Relaxed structures: Fm-3m KCl(100) on I4/mmm Ca4P2O(001)

5 cells of KCl(100) on 5 of Ca4P2O(001), with [03-1] along [2-10]; the film is strained by +1.6% and +1.6% in the plane and −0.1% along its normal. The learned potential PET-MAD placed the film on the substrate, for up to three pairs of terminations. DFT then relaxed up to 6 Å on each side of the interface, with the rest of the substrate held and the rest of the film rigid, and the same atoms of each slab alone.

The interface (60 Ca, 30 Cl, 30 K, 15 O and 30 P atoms), relaxed in r2SCAN+rVV10:
165
Lattice="4.4829 8.9659 0 -8.9659 4.4829 0 0 0 51.84" pbc="T T F"
Ca 0.003 0.005 6.647
Ca -4.48 4.488 6.647
Ca 0.002 4.488 6.647
Ca -4.48 8.971 6.647
Ca 0.003 8.971 6.647
P -2.247 2.239 7.096
P -6.73 6.722 7.096
P -2.247 6.722 7.096
P 2.236 6.722 7.096
P -2.247 11.205 7.096
O -4.484 4.481 9.116
O -0.001 4.481 9.116
O -4.484 8.964 9.116
O -0.001 8.964 9.116
O 4.482 8.964 9.116
Ca -0.003 2.241 9.16
Ca -6.727 4.482 9.157
Ca -2.244 4.482 9.157
Ca 2.239 4.482 9.157
Ca -4.486 6.724 9.16
Ca -0.003 6.724 9.16
Ca -2.244 8.965 9.157
Ca 2.239 8.965 9.157
Ca -4.486 11.207 9.16
Ca -0.003 11.207 9.16
P -2.241 2.241 11.217
P -6.724 6.724 11.217
P -2.241 6.724 11.217
P 2.241 6.724 11.217
P -2.241 11.207 11.217
Ca 0 0 11.776
Ca -4.483 4.483 11.776
Ca 0 4.483 11.776
Ca -4.483 8.966 11.776
Ca 0 8.966 11.776
Ca -2.241 2.241 14.08
Ca -6.724 6.724 14.08
Ca -2.241 6.724 14.08
Ca 2.241 6.724 14.08
Ca -2.241 11.207 14.08
P 0 0 14.639
P -4.483 4.483 14.639
P 0 4.483 14.639
P -4.483 8.966 14.639
P 0 8.966 14.639
Ca -4.483 2.241 16.68
O -2.241 2.241 16.68
Ca 0 2.241 16.68
Ca -6.724 4.483 16.68
Ca -2.241 4.483 16.68
Ca 2.241 4.483 16.68
O -6.724 6.724 16.68
Ca -4.483 6.724 16.68
O -2.241 6.724 16.68
Ca 0 6.724 16.68
O 2.241 6.724 16.68
Ca -2.242 8.966 16.68
Ca 2.241 8.966 16.68
Ca -4.483 11.207 16.68
O -2.241 11.207 16.68
P 0 0 18.721
P -4.483 4.483 18.721
P 0 4.483 18.721
P -4.483 8.966 18.721
P 0 8.966 18.721
Ca -2.241 2.241 19.28
Ca -6.724 6.724 19.28
Ca -2.241 6.724 19.28
Ca 2.241 6.724 19.28
Ca -2.241 11.207 19.28
Ca 0 0 21.584
Ca -4.483 4.483 21.584
Ca 0 4.483 21.584
Ca -4.483 8.966 21.584
Ca 0 8.966 21.584
P -2.241 2.241 22.143
P -6.724 6.724 22.143
P -2.241 6.724 22.143
P 2.241 6.724 22.143
P -2.241 11.207 22.143
Ca -4.482 2.244 24.197
Ca 0 2.239 24.186
O -8.964 4.482 24.22
Ca -6.723 4.482 24.185
O -4.482 4.485 24.218
Ca -2.242 4.483 24.2
O -0.001 4.48 24.219
Ca 2.239 4.483 24.185
Ca -4.483 6.726 24.184
Ca -0.002 6.722 24.197
O -4.486 8.966 24.218
Ca -2.244 8.967 24.197
O 0 8.966 24.23
Ca 2.243 8.964 24.197
Ca -4.483 11.207 24.201
P -2.243 2.236 26.241
P -6.725 6.724 26.22
P -2.241 6.729 26.241
P 2.236 6.725 26.241
P -2.237 11.206 26.241
Ca -8.938 4.494 26.727
Ca -4.497 4.512 26.727
Ca 0.013 4.455 26.728
Ca -4.512 8.95 26.727
Ca -0.001 8.964 26.705
K -2.338 2.251 29.449
Cl -0.002 4.385 29.502
Cl -8.87 4.478 29.504
Cl -4.486 4.582 29.498
K -6.731 6.723 29.477
K -2.151 6.708 29.455
K 2.252 6.818 29.451
Cl -4.585 8.962 29.497
Cl -0.005 8.964 29.529
K -2.255 11.113 29.452
Cl -4.008 3.067 32.746
Cl -0.559 5.896 32.745
Cl -6.763 6.723 32.704
Cl 3.028 8.447 32.741
K -0.039 8.965 32.747
K -0.877 2.753 32.765
K -7.281 3.643 32.761
K -3.684 6.21 32.758
Cl -3.107 9.481 32.751
K -6.254 9.802 32.762
Cl -0.94 2.686 35.839
K -4.078 3.135 35.839
Cl 2.647 5.376 35.839
K -0.491 5.824 35.839
Cl -3.629 6.273 35.839
K -6.767 6.721 35.839
K 3.095 8.514 35.839
Cl -0.043 8.962 35.839
K -3.181 9.411 35.839
Cl -2.733 12.549 35.839
K -0.94 2.686 38.955
Cl -4.078 3.135 38.955
K 2.647 5.376 38.955
Cl -0.491 5.824 38.955
K -3.629 6.273 38.955
Cl -6.767 6.721 38.955
Cl 3.095 8.514 38.955
K -0.043 8.962 38.955
Cl -3.181 9.411 38.955
K -2.733 12.549 38.955
Cl -0.944 2.684 42.072
K -4.065 3.143 42.074
Cl 2.642 5.374 42.072
K -0.479 5.832 42.074
Cl -3.634 6.27 42.072
K -6.755 6.729 42.074
K 3.108 8.522 42.074
Cl -0.048 8.96 42.072
K -3.168 9.419 42.074
Cl -2.737 12.546 42.072
K -0.937 2.686 45.165
Cl -4.076 3.131 45.185
K 2.65 5.376 45.165
Cl -0.489 5.821 45.185
K -3.626 6.272 45.165
Cl -6.766 6.718 45.185
Cl 3.097 8.511 45.185
K -0.04 8.962 45.165
Cl -3.179 9.407 45.185
K -2.73 12.548 45.165

The strained slab of Fm-3m KCl(100) alone (30 Cl and 30 K atoms), relaxed in r2SCAN+rVV10:
60
Lattice="4.4829 8.9659 0 -8.9659 4.4829 0 0 0 28.8" pbc="T T F"
Cl -0.945 2.698 6.618
K -4.08 3.142 6.644
Cl 2.646 5.387 6.614
Cl -3.633 6.286 6.62
K -6.774 6.733 6.646
K 3.093 8.525 6.641
Cl -0.049 8.97 6.616
K -3.185 9.42 6.64
Cl -2.744 12.557 6.614
K -0.489 5.833 6.651
K -0.938 2.687 9.723
Cl -4.079 3.135 9.721
K 2.662 5.375 9.717
Cl -0.487 5.823 9.728
K -3.625 6.27 9.722
Cl -6.768 6.723 9.726
Cl 3.097 8.514 9.725
K -0.034 8.96 9.723
Cl -3.175 9.409 9.728
K -2.726 12.551 9.722
Cl -0.945 2.682 12.84
K -4.083 3.131 12.84
Cl 2.641 5.372 12.84
K -0.497 5.821 12.84
Cl -3.635 6.269 12.84
K -6.773 6.717 12.84
K 3.089 8.51 12.84
Cl -0.049 8.959 12.84
K -3.187 9.407 12.84
Cl -2.739 12.545 12.84
K -0.945 2.682 15.956
Cl -4.083 3.131 15.956
K 2.641 5.372 15.956
Cl -0.497 5.821 15.956
K -3.635 6.269 15.956
Cl -6.773 6.717 15.956
Cl 3.089 8.51 15.956
K -0.049 8.959 15.956
Cl -3.187 9.407 15.956
K -2.739 12.545 15.956
Cl -0.95 2.68 19.073
K -4.071 3.139 19.075
Cl 2.636 5.37 19.073
K -0.484 5.829 19.075
Cl -3.64 6.267 19.073
K -6.761 6.725 19.075
K 3.102 8.518 19.075
Cl -0.053 8.956 19.073
K -3.174 9.415 19.075
Cl -2.743 12.543 19.073
K -0.942 2.682 22.167
Cl -4.082 3.128 22.186
K 2.644 5.372 22.167
Cl -0.495 5.817 22.186
K -3.632 6.268 22.167
Cl -6.771 6.714 22.186
Cl 3.091 8.507 22.186
K -0.046 8.958 22.167
Cl -3.185 9.404 22.186
K -2.736 12.544 22.167
